Relaxed structures from a DFT study of CCOH adsorbed on Ru(10-11)

They can include metastable forms and reference structures, such as a clean host or a free molecule. Learned potentials proposed many of the starting structures, and made any amorphous part.

A slab (C2HORu56), relaxed in rev-vdW-DF2 with the first 28 atoms held:
60
Lattice="9.7555 0 0 -4.8777 9.4871 0 0 0 22.5" pbc="T T F"
Ru 3.493 0 6
Ru 8.371 1.355 6
Ru 3.493 2.711 6
Ru -1.385 4.066 6
Ru 3.493 5.421 6
Ru -1.385 6.777 6
Ru 3.493 8.132 6
Ru 0.866 0 6.343
Ru 5.743 1.355 6.343
Ru 0.866 2.711 6.343
Ru 5.744 4.066 6.343
Ru 0.866 5.421 6.343
Ru 5.744 6.777 6.343
Ru 0.866 8.132 6.343
Ru 7.241 0 8.058
Ru 2.363 1.355 8.058
Ru 7.241 2.711 8.058
Ru 2.363 4.066 8.058
Ru -2.515 5.421 8.058
Ru 2.363 6.777 8.058
Ru -2.515 8.132 8.058
Ru 4.614 0 8.401
Ru -0.264 1.355 8.401
Ru 4.614 2.711 8.401
Ru -0.264 4.066 8.401
Ru 4.614 5.421 8.401
Ru -0.264 6.777 8.401
Ru 4.614 8.132 8.401
Ru 1.215 0.001 10.136
Ru 6.105 1.362 10.134
Ru 1.235 5.422 10.136
Ru 6.093 6.787 10.123
Ru 1.215 2.714 10.159
Ru 6.092 4.078 10.152
Ru 1.234 8.141 10.154
Ru 8.348 0.003 10.486
Ru 3.471 1.352 10.491
Ru 8.346 2.721 10.481
Ru 3.469 4.067 10.488
Ru -1.402 5.431 10.491
Ru 3.469 6.774 10.475
Ru -1.409 8.13 10.47
Ru 0.124 1.355 12.146
Ru 5.007 2.724 12.14
Ru 0.141 4.05 12.144
Ru 5.017 5.434 12.142
Ru 5.015 8.13 12.131
Ru 5.007 0.009 12.195
Ru 0.118 6.761 12.209
Ru 7.203 1.36 12.425
Ru 2.339 2.72 12.428
Ru 7.214 4.055 12.427
Ru 2.361 5.415 12.434
Ru 2.396 8.132 12.438
Ru 2.337 0.074 12.49
Ru -2.532 6.747 12.513
C -1.186 8.319 13.351
C -0.812 7.125 13.953
O -0.801 6.755 15.237
H -0.45 5.843 15.287

A slab (C2HORu56), relaxed in rev-vdW-DF2 with the first 28 atoms held:
60
Lattice="9.7555 0 0 -4.8777 9.4871 0 0 0 22.5" pbc="T T F"
Ru 3.493 0 6
Ru 8.371 1.355 6
Ru 3.493 2.711 6
Ru -1.385 4.066 6
Ru 3.493 5.421 6
Ru -1.385 6.777 6
Ru 3.493 8.132 6
Ru 0.866 0 6.343
Ru 5.743 1.355 6.343
Ru 0.866 2.711 6.343
Ru 5.744 4.066 6.343
Ru 0.866 5.421 6.343
Ru 5.744 6.777 6.343
Ru 0.866 8.132 6.343
Ru 7.241 0 8.058
Ru 2.363 1.355 8.058
Ru 7.241 2.711 8.058
Ru 2.363 4.066 8.058
Ru -2.515 5.421 8.058
Ru 2.363 6.777 8.058
Ru -2.515 8.132 8.058
Ru 4.614 0 8.401
Ru -0.264 1.355 8.401
Ru 4.614 2.711 8.401
Ru -0.264 4.066 8.401
Ru 4.614 5.421 8.401
Ru -0.264 6.777 8.401
Ru 4.614 8.132 8.401
Ru 1.217 0.001 10.129
Ru 6.109 1.367 10.136
Ru 1.228 5.427 10.136
Ru 6.092 6.786 10.133
Ru 1.213 2.714 10.151
Ru 6.094 4.078 10.159
Ru 1.234 8.136 10.153
Ru 8.345 0.014 10.475
Ru 3.478 1.354 10.495
Ru 8.344 2.72 10.488
Ru 3.468 4.065 10.484
Ru -1.408 5.434 10.49
Ru 3.47 6.783 10.484
Ru -1.408 8.144 10.469
Ru 0.136 1.354 12.142
Ru 5.019 2.739 12.144
Ru 0.132 4.065 12.139
Ru 5.002 5.434 12.145
Ru 5.014 8.138 12.128
Ru 4.994 0.028 12.211
Ru 0.133 6.785 12.194
Ru 7.237 1.372 12.432
Ru 2.334 2.729 12.424
Ru 7.218 4.068 12.43
Ru 2.325 5.43 12.427
Ru 2.399 8.145 12.439
Ru 2.34 0.037 12.503
Ru -2.537 6.714 12.495
C -1.199 7.954 13.359
C -0.755 9.12 13.965
O 4.118 0.007 15.246
H 4.522 0.897 15.303

A slab (C2HORu56), relaxed in rev-vdW-DF2 with the first 28 atoms held:
60
Lattice="9.7555 0 0 -4.8777 9.4871 0 0 0 22.5" pbc="T T F"
Ru 3.493 0 6
Ru 8.371 1.355 6
Ru 3.493 2.711 6
Ru -1.385 4.066 6
Ru 3.493 5.421 6
Ru -1.385 6.777 6
Ru 3.493 8.132 6
Ru 0.866 0 6.343
Ru 5.743 1.355 6.343
Ru 0.866 2.711 6.343
Ru 5.744 4.066 6.343
Ru 0.866 5.421 6.343
Ru 5.744 6.777 6.343
Ru 0.866 8.132 6.343
Ru 7.241 0 8.058
Ru 2.363 1.355 8.058
Ru 7.241 2.711 8.058
Ru 2.363 4.066 8.058
Ru -2.515 5.421 8.058
Ru 2.363 6.777 8.058
Ru -2.515 8.132 8.058
Ru 4.614 0 8.401
Ru -0.264 1.355 8.401
Ru 4.614 2.711 8.401
Ru -0.264 4.066 8.401
Ru 4.614 5.421 8.401
Ru -0.264 6.777 8.401
Ru 4.614 8.132 8.401
Ru 6.107 1.358 10.139
Ru 1.215 2.715 10.136
Ru 1.219 5.425 10.139
Ru 6.106 6.791 10.139
Ru 1.212 0.01 10.153
Ru 6.116 4.071 10.153
Ru 1.207 8.135 10.152
Ru 3.471 1.364 10.485
Ru 8.352 2.711 10.483
Ru 3.467 4.069 10.455
Ru -1.406 5.431 10.482
Ru 3.473 6.776 10.487
Ru -1.407 8.141 10.493
Ru 3.469 9.485 10.493
Ru 5.014 0.005 12.144
Ru 0.123 1.364 12.15
Ru 0.113 4.067 12.14
Ru 5.013 8.142 12.145
Ru 5.025 2.729 12.189
Ru 5.018 5.419 12.181
Ru 0.122 6.779 12.15
Ru 2.34 0.01 12.425
Ru 7.234 1.333 12.435
Ru -2.517 6.81 12.434
Ru 2.337 8.127 12.423
Ru 2.334 2.689 12.476
Ru 7.275 4.072 12.461
Ru 2.331 5.444 12.466
C 3.699 4.036 13.294
C 4.964 4.169 13.872
O 5.287 4.171 15.178
H 6.239 4.368 15.278

A slab (C2HORu56), relaxed in rev-vdW-DF2 with the first 28 atoms held:
60
Lattice="9.7555 0 0 -4.8777 9.4871 0 0 0 22.5" pbc="T T F"
Ru 3.493 0 6
Ru 8.371 1.355 6
Ru 3.493 2.711 6
Ru -1.385 4.066 6
Ru 3.493 5.421 6
Ru -1.385 6.777 6
Ru 3.493 8.132 6
Ru 0.866 0 6.343
Ru 5.743 1.355 6.343
Ru 0.866 2.711 6.343
Ru 5.744 4.066 6.343
Ru 0.866 5.421 6.343
Ru 5.744 6.777 6.343
Ru 0.866 8.132 6.343
Ru 7.241 0 8.058
Ru 2.363 1.355 8.058
Ru 7.241 2.711 8.058
Ru 2.363 4.066 8.058
Ru -2.515 5.421 8.058
Ru 2.363 6.777 8.058
Ru -2.515 8.132 8.058
Ru 4.614 0 8.401
Ru -0.264 1.355 8.401
Ru 4.614 2.711 8.401
Ru -0.264 4.066 8.401
Ru 4.614 5.421 8.401
Ru -0.264 6.777 8.401
Ru 4.614 8.132 8.401
Ru 6.112 1.356 10.137
Ru 1.215 2.722 10.122
Ru 1.215 5.422 10.136
Ru 6.105 6.783 10.134
Ru 1.214 0.012 10.152
Ru 6.111 4.075 10.154
Ru 1.215 8.136 10.158
Ru 8.347 0.001 10.488
Ru 3.475 1.365 10.49
Ru 8.346 2.708 10.475
Ru 3.469 4.063 10.471
Ru -1.408 5.425 10.486
Ru 3.471 6.773 10.491
Ru -1.41 8.143 10.481
Ru 0.139 1.369 12.142
Ru 0.138 4.064 12.131
Ru 0.124 6.776 12.146
Ru 5.007 8.145 12.14
Ru 0.14 9.472 12.144
Ru 4.998 2.696 12.21
Ru 5.007 5.431 12.196
Ru 7.238 1.349 12.434
Ru 7.274 4.066 12.438
Ru -2.553 6.781 12.425
Ru 2.338 8.142 12.428
Ru -2.542 9.476 12.427
Ru 2.346 2.681 12.512
Ru 2.338 5.496 12.491
C 3.692 4.253 13.351
C 4.066 3.059 13.954
O 4.068 2.685 15.236
H 4.417 1.772 15.286

A slab (C2HORu56), relaxed in rev-vdW-DF2 with the first 28 atoms held:
60
Lattice="9.7555 0 0 -4.8777 9.4871 0 0 0 22.5" pbc="T T F"
Ru 3.493 0 6
Ru 8.371 1.355 6
Ru 3.493 2.711 6
Ru -1.385 4.066 6
Ru 3.493 5.421 6
Ru -1.385 6.777 6
Ru 3.493 8.132 6
Ru 0.866 0 6.343
Ru 5.743 1.355 6.343
Ru 0.866 2.711 6.343
Ru 5.744 4.066 6.343
Ru 0.866 5.421 6.343
Ru 5.744 6.777 6.343
Ru 0.866 8.132 6.343
Ru 7.241 0 8.058
Ru 2.363 1.355 8.058
Ru 7.241 2.711 8.058
Ru 2.363 4.066 8.058
Ru -2.515 5.421 8.058
Ru 2.363 6.777 8.058
Ru -2.515 8.132 8.058
Ru 4.614 0 8.401
Ru -0.264 1.355 8.401
Ru 4.614 2.711 8.401
Ru -0.264 4.066 8.401
Ru 4.614 5.421 8.401
Ru -0.264 6.777 8.401
Ru 4.614 8.132 8.401
Ru 6.115 1.36 10.132
Ru 1.226 2.715 10.146
Ru 6.114 6.788 10.13
Ru 1.221 0.01 10.154
Ru 6.102 4.073 10.165
Ru 1.228 5.423 10.158
Ru 1.218 8.133 10.154
Ru 3.492 1.362 10.479
Ru 8.353 2.714 10.475
Ru 3.464 4.068 10.469
Ru -1.401 5.431 10.475
Ru 3.49 6.775 10.483
Ru -1.408 8.148 10.484
Ru 3.468 9.48 10.482
Ru 5.008 -0.001 12.143
Ru 0.116 1.358 12.138
Ru 0.094 4.072 12.136
Ru 0.114 6.783 12.142
Ru 5.005 8.148 12.141
Ru 5.034 2.735 12.202
Ru 5.037 5.409 12.205
Ru 2.334 0.007 12.428
Ru 7.216 1.354 12.43
Ru 7.277 4.071 12.436
Ru -2.54 6.791 12.429
Ru 2.333 8.132 12.423
Ru 2.322 2.652 12.506
Ru 2.33 5.476 12.495
C 3.898 4.1 13.315
C 2.709 3.989 14.019
O 2.439 4.071 15.332
H 1.483 3.91 15.461
